Relaxed point defects in CePt2Be2N (I4/mmm)

Each is one defect in a periodic cell, named by the atoms that it adds and removes. Nearby atoms may have rearranged, and its site needn't be the most stable one. Unless it was free, the lattice is the bulk crystal's, which may come from another functional.

One N vacancy (Be18Ce9N8Pt18, net moment 7.6 μB), relaxed in PBEsol:
53
Lattice="-5.7263 -5.7263 -5.6231 -5.7263 5.7263 -5.6231 5.7263 5.7263 -5.6231" pbc="T T T"
Pt -5.726 3.84 -13.918
Pt -3.84 5.726 -13.918
Be -5.726 1.892 -12.812
Be -1.859 1.859 -12.848
Be -1.892 5.726 -12.812
N -5.726 1.719 -11.246
N -1.89 1.89 -11.246
Ce -3.675 3.675 -11.246
N -1.719 5.726 -11.246
Be -5.726 1.892 -9.68
Be -1.892 5.726 -9.68
Be -1.859 1.859 -9.644
Pt -5.726 3.84 -8.575
Pt -3.84 5.726 -8.575
Pt -7.637 -1.911 -8.435
Pt -3.815 -1.911 -8.435
Pt -5.726 0 -8.435
Pt -7.637 1.911 -8.435
Pt -3.815 1.911 -8.435
Pt -1.911 3.815 -8.435
Pt 1.911 3.815 -8.435
Pt 0 5.726 -8.435
Pt -1.911 7.637 -8.435
Pt 1.911 7.637 -8.435
Pt -1.887 0 -8.295
Pt 0 1.887 -8.295
Be -3.867 -3.867 -7.225
Be -3.835 0 -7.189
Be 0 3.835 -7.189
Be -3.867 3.867 -7.225
Be 3.867 3.867 -7.225
Be 0 0 -6.982
N -3.836 -3.836 -5.623
Ce -2.051 -2.051 -5.623
Ce -5.726 -1.884 -5.623
N -4.008 0 -5.623
Ce -5.726 1.884 -5.623
Ce -2.051 2.051 -5.623
Ce 2.051 2.051 -5.623
N -3.836 3.836 -5.623
N 3.836 3.836 -5.623
N 0 4.008 -5.623
Ce -1.884 5.726 -5.623
Ce 1.884 5.726 -5.623
Be 0 0 -4.264
Be -3.835 0 -4.057
Be 0 3.835 -4.057
Be -3.867 -3.867 -4.021
Be -3.867 3.867 -4.021
Be 3.867 3.867 -4.021
Pt -1.887 0 -2.952
Pt 0 1.887 -2.952
Ce 0 0 0
